Relaxed crystal structures

LaZn4 (I4/mmm), relaxed in r2SCAN:
{"group": "I4/mmm", "cell": {"a": 4.38, "c": 10.087}, "sites": [["La", "2a", 0, 0, 0], ["Zn", "4d", 0, 0.5, 0.25], ["Zn", "4e", 0, 0, 0.3783]]}

CaZn2Ga2 (I4/mmm), relaxed in r2SCAN:
{"group": "I4/mmm", "cell": {"a": 4.135, "c": 10.991}, "sites": [["Ca", "2a", 0, 0, 0], ["Ga", "4d", 0, 0.5, 0.25], ["Zn", "4e", 0, 0, 0.3892]]}

Ni2Zn3 (I4/mmm), relaxed in r2SCAN:
{"group": "I4/mmm", "cell": {"a": 2.701, "c": 16.589}, "sites": [["Zn", "2a", 0, 0, 0], ["Ni", "4e", 0, 0, 0.4041], ["Zn", "4e", 0, 0, 0.1911]]}

MgNi2Zn (I4/mmm), relaxed in r2SCAN:
{"group": "I4/mmm", "cell": {"a": 3.955, "c": 6.345}, "sites": [["Mg", "2a", 0, 0, 0], ["Zn", "2b", 0, 0, 0.5], ["Ni", "4d", 0, 0.5, 0.25]]}

Ni2Zn2Ga (I4/mmm), relaxed in r2SCAN:
{"group": "I4/mmm", "cell": {"a": 2.945, "c": 13.991}, "sites": [["Ga", "2a", 0, 0, 0], ["Ni", "4e", 0, 0, 0.4048], ["Zn", "4e", 0, 0, 0.1952]]}

Ni2Zn2Al (I4/mmm), relaxed in r2SCAN:
{"group": "I4/mmm", "cell": {"a": 2.923, "c": 14.113}, "sites": [["Al", "2a", 0, 0, 0], ["Ni", "4e", 0, 0, 0.4046], ["Zn", "4e", 0, 0, 0.1944]]}

Ni2Zn2Al (I4/mmm), relaxed in BEEF-vdW:
{"group": "I4/mmm", "cell": {"a": 2.962, "c": 14.577}, "sites": [["Al", "2a", 0, 0, 0], ["Ni", "4e", 0, 0, 0.4063], ["Zn", "4e", 0, 0, 0.1931]]}

Ni3Zn2 (I4/mmm), relaxed in r2SCAN:
{"group": "I4/mmm", "cell": {"a": 2.617, "c": 16.578}, "sites": [["Ni", "2a", 0, 0, 0], ["Zn", "4e", 0, 0, 0.3991], ["Ni", "4e", 0, 0, 0.2021]]}
